Relaxed crystal structures

ZnIn2SnSb4 (I-42m), relaxed in HSE06+D3:
{"group": "I-42m", "cell": {"a": 6.329, "c": 12.679}, "sites": [["Zn", "2a", 0, 0, 0], ["In", "4d", 0, 0.5, 0.25], ["Sn", "2b", 0, 0, 0.5], ["Sb", "8i", 0.2388, 0.2388, 0.1203]]}

Ag2ZnSnS4 (I-4), relaxed in HSE06+D3:
{"group": "I-4", "cell": {"a": 5.759, "c": 10.729}, "sites": [["Ag", "2a", 0, 0, 0], ["Ag", "2c", 0, 0.5, 0.25], ["Zn", "2b", 0, 0, 0.5], ["Sn", "2d", 0, 0.5, 0.75], ["S", "8g", 0.2246, 0.2458, 0.6218]]}

ZnIn2SnAs4 (I-42m), relaxed in HSE06+D3:
{"group": "I-42m", "cell": {"a": 5.911, "c": 11.839}, "sites": [["Zn", "2a", 0, 0, 0], ["In", "4d", 0, 0.5, 0.25], ["Sn", "2b", 0, 0, 0.5], ["As", "8i", 0.2402, 0.2402, 0.1196]]}
